Relaxed structures from a DFT study of these cases:
- H2 adsorbed on a full inhibitor layer of (diethylamino)trimethylsilane (bound by SiMe3(NEt2) + H* → SiC3H9* + C4H11N; 2.7 per nm²) on amorphous Al2O3 with 7.2 OH per nm²
- the reaction C3H9OSi* + H2 → C3H10OSi + H* at a full inhibitor layer of (diethylamino)trimethylsilane (bound by SiMe3(NEt2) + H* → SiC3H9* + C4H11N; 2.7 per nm²) on amorphous Al2O3 with 7.2 OH per nm²
- the reaction C3H9Si* + H2 → C3H10Si + H* at a full inhibitor layer of (diethylamino)trimethylsilane (bound by SiMe3(NEt2) + H* → SiC3H9* + C4H11N; 2.7 per nm²) on amorphous Al2O3 with 7.2 OH per nm²

They can include metastable forms and reference structures, such as a clean host or a free molecule. Learned potentials proposed many of the starting structures, and made any amorphous part.

A slab (Al36C9H38O61Si3), relaxed in r2SCAN+rVV10 with the first 52 atoms held:
147
Lattice="10.3634 0 0 -0.0736 10.699 0 0 0 30" pbc="T T F"
H 0.559 4.656 6
H 9.607 0.713 6.199
H 5.632 10.403 6.731
O 0.467 5.129 6.829
O 9.748 10.666 6.761
H 9.216 6.821 7.071
O 5.081 10.394 7.52
H 5.85 3.325 7.611
H 1.074 0.032 7.696
O 8.667 6.339 7.703
O 9.895 2.857 7.856
O 7.309 9.059 7.923
O 7.394 1.112 8.008
O 5.21 2.731 8.013
O 2.407 3.369 8.13
Al 9.449 4.684 8.081
Al 1.776 5.05 8.104
O 2.843 6.349 8.106
Al 8.641 10.293 8.097
O 1.708 0.529 8.281
Al 1.059 2.227 8.485
Al 5.694 1.061 8.626
O 7.882 4.029 8.639
O 9.609 8.793 8.656
Al 8.473 2.212 8.85
Al 5.698 9.097 8.78
Al 8.071 7.672 8.858
O 3.776 9.044 9.201
Al 3.864 3.176 9.336
O 0.419 4.942 9.326
O 9.387 0.712 9.424
Al 3.141 7.388 9.432
O 4.031 1.361 9.509
O 6.329 7.542 9.528
Al 2.936 10.63 9.5
O 5.972 10.427 9.972
Al 6.879 4.149 10.114
O 0.801 2.328 10.245
O 5.134 4.168 10.174
Al 10.305 8.272 10.16
O 1.593 7.613 10.329
O 9.011 7.104 10.36
O 7.605 2.534 10.503
O 2.728 4.054 10.619
Al 0.226 0.58 10.739
O 4.096 6.629 10.674
Al 0.954 4.024 10.781
O 1.936 10.629 10.955
O 7.274 5.504 11.122
Al 5.875 6.843 11.183
O 9.971 9.604 11.252
Al 4.009 4.947 11.604
Al 5.879 10.114 11.637
Al 8.894 5.924 11.711
O 10.068 4.546 11.964
Al 8.004 1.813 12.091
Al 1.988 7.279 12.079
O 9.727 1.318 12.206
O 6.369 8.451 12.201
O 4.38 10.544 12.484
O 6.871 0.548 12.583
O 2.469 5.651 12.556
O 5.236 5.974 12.618
O 0.28 7.435 12.678
Al 2.545 10.396 12.693
O 4.495 3.6 12.787
Al 10.094 9.139 12.904
O 2.74 8.532 13.068
O 7.602 3.117 13.171
O 2.292 1.443 13.281
O 8.625 5.919 13.521
O 0.879 10.242 13.538
Al 0.364 1.227 13.725
Al 3.504 2.549 13.766
Al 6.008 3.35 13.79
Al 9.699 4.334 13.846
Al 7.072 8.519 13.884
Al 5.362 0.237 14.021
O 8.821 8.61 13.963
Al 2.255 5.396 14.286
Al 5.143 6.158 14.321
O 0.237 2.884 14.406
O 5.058 1.916 14.472
Al 9.957 7.044 14.46
O 0.556 5.516 14.557
H 1.598 3.334 14.789
O 2.576 3.711 14.765
O 6.499 7.153 14.811
O 6.614 10.001 14.8
O 9.378 0.867 14.934
O 6.03 4.725 14.92
O 3.496 6.55 14.858
Al 2.86 8.343 14.941
O 3.866 10.008 14.87
Al 7.65 5.625 15.111
O 1.006 8.041 15.196
O 8.627 4.131 15.354
Al 8.016 10.673 15.71
Al 9.214 2.505 15.825
H 3.825 10.169 15.828
O 8.864 6.746 15.946
H 2.191 1.121 16.008
H 0.863 8.221 16.134
H 8.576 7.588 16.358
O 7.62 1.554 16.478
H 1.013 0.003 16.686
O 3.11 8.517 16.684
O 8.441 9.393 16.815
C 1.794 0.725 16.949
H 4.51 1.697 16.948
H 2.485 3.963 17.249
O 10.056 2.558 17.33
H 5.156 0.106 17.418
H 2.597 0.174 17.436
H 6.225 4.206 17.4
H 4.16 5.626 17.407
C 5.087 1.163 17.703
H 1.016 6.375 17.683
H 8.815 9.614 17.668
Si 6.796 1.865 17.905
H 5.345 6.824 17.943
Si 1.074 2.075 18.024
Si 3.08 7.76 18.119
C 2.249 3.512 18.214
C 6.79 3.699 18.185
H 7.81 4.091 18.201
C 4.358 6.397 18.153
C 1.345 7.109 18.426
H 0.626 7.937 18.416
H 4.532 1.194 18.643
H 3.192 3.219 18.682
H 1.797 4.286 18.838
H 6.317 3.943 19.139
H 4.411 5.904 19.127
H 7.452 10.586 19.216
C 7.598 0.972 19.328
H 8.645 1.25 19.432
H 1.258 6.636 19.407
H 4.505 9.35 19.395
C 3.491 8.957 19.497
H 2.802 9.804 19.522
H 0.309 0.396 19.738
C 0.82 1.362 19.739
H 1.795 1.21 20.211
H 7.088 1.231 20.26
H 0.254 2.041 20.382
H 3.429 8.455 20.466

A slab (Al36C6H30O61Si2), relaxed in r2SCAN+rVV10 with the first 52 atoms held:
135
Lattice="10.3634 0 0 -0.0736 10.699 0 0 0 30" pbc="T T F"
H 0.559 4.656 6
H 9.607 0.713 6.199
H 5.632 10.403 6.731
O 0.467 5.129 6.829
O 9.748 10.666 6.761
H 9.216 6.821 7.071
O 5.081 10.394 7.52
H 5.85 3.325 7.611
H 1.074 0.032 7.696
O 8.667 6.339 7.703
O 9.895 2.857 7.856
O 7.309 9.059 7.923
O 7.394 1.112 8.008
O 5.21 2.731 8.013
O 2.407 3.369 8.13
Al 9.449 4.684 8.081
Al 1.776 5.05 8.104
O 2.843 6.349 8.106
Al 8.641 10.293 8.097
O 1.708 0.529 8.281
Al 1.059 2.227 8.485
Al 5.694 1.061 8.626
O 7.882 4.029 8.639
O 9.609 8.793 8.656
Al 8.473 2.212 8.85
Al 5.698 9.097 8.78
Al 8.071 7.672 8.858
O 3.776 9.044 9.201
Al 3.864 3.176 9.336
O 0.419 4.942 9.326
O 9.387 0.712 9.424
Al 3.141 7.388 9.432
O 4.031 1.361 9.509
O 6.329 7.542 9.528
Al 2.936 10.63 9.5
O 5.972 10.427 9.972
Al 6.879 4.149 10.114
O 0.801 2.328 10.245
O 5.134 4.168 10.174
Al 10.305 8.272 10.16
O 1.593 7.613 10.329
O 9.011 7.104 10.36
O 7.605 2.534 10.503
O 2.728 4.054 10.619
Al 0.226 0.58 10.739
O 4.096 6.629 10.674
Al 0.954 4.024 10.781
O 1.936 10.629 10.955
O 7.274 5.504 11.122
Al 5.875 6.843 11.183
O 9.971 9.604 11.252
Al 4.009 4.947 11.604
Al 5.877 10.119 11.641
Al 8.894 5.926 11.708
O 10.069 4.549 11.96
Al 8.004 1.813 12.091
Al 1.99 7.275 12.08
O 9.728 1.319 12.199
O 6.366 8.453 12.198
O 4.381 10.543 12.502
O 6.872 0.548 12.585
O 2.477 5.651 12.569
O 5.238 5.971 12.615
O 0.279 7.43 12.669
Al 2.546 10.4 12.687
O 4.488 3.601 12.8
Al 10.101 9.136 12.903
O 2.741 8.534 13.067
O 7.598 3.118 13.17
O 2.301 1.442 13.297
O 8.626 5.919 13.519
O 0.886 10.243 13.529
Al 0.371 1.23 13.713
Al 3.504 2.552 13.793
Al 6.007 3.35 13.795
Al 9.704 4.338 13.838
Al 7.074 8.522 13.878
Al 5.364 0.235 14.038
O 8.822 8.608 13.954
Al 2.26 5.398 14.304
Al 5.147 6.163 14.315
O 0.24 2.889 14.376
O 5.062 1.916 14.489
Al 9.951 7.043 14.455
O 0.558 5.52 14.556
H 1.608 3.337 14.813
O 2.581 3.714 14.802
O 6.504 7.154 14.801
O 6.624 10.001 14.804
O 9.394 0.858 14.917
O 6.031 4.729 14.923
O 3.504 6.563 14.868
Al 2.844 8.349 14.937
O 3.881 9.995 14.906
Al 7.653 5.621 15.11
O 0.985 8.054 15.17
O 8.637 4.13 15.35
Al 8.04 10.665 15.703
Al 9.245 2.496 15.806
O 8.864 6.743 15.948
H 3.865 10.121 15.87
H 0.841 8.319 16.086
H 8.57 7.587 16.353
O 7.663 1.541 16.488
O 2.993 8.535 16.696
O 8.451 9.383 16.809
H 4.592 1.468 17.029
O 10.157 2.481 17.275
H 2.673 5.311 17.305
H 5.333 6.436 17.336
H 6.081 4.083 17.414
H 0.373 3.215 17.48
H 8.925 9.614 17.61
H 5.218 10.632 17.602
H 1.21 6.238 17.659
C 5.194 1.004 17.814
Si 6.873 1.811 17.942
C 2.239 6.053 17.982
Si 3.268 7.627 18.019
H 5.732 8.019 17.999
H 7.701 4.128 18.142
C 5.077 7.153 18.121
C 6.72 3.646 18.185
H 4.643 1.094 18.754
H 2.192 5.594 18.973
H 5.318 6.68 19.077
H 8.897 1.304 19.24
H 6.276 3.873 19.157
C 7.846 1.019 19.319
H 7.691 10.628 19.288
C 2.799 8.631 19.523
H 1.743 8.91 19.499
H 3.379 9.556 19.568
H 7.475 1.343 20.294
H 2.976 8.08 20.45
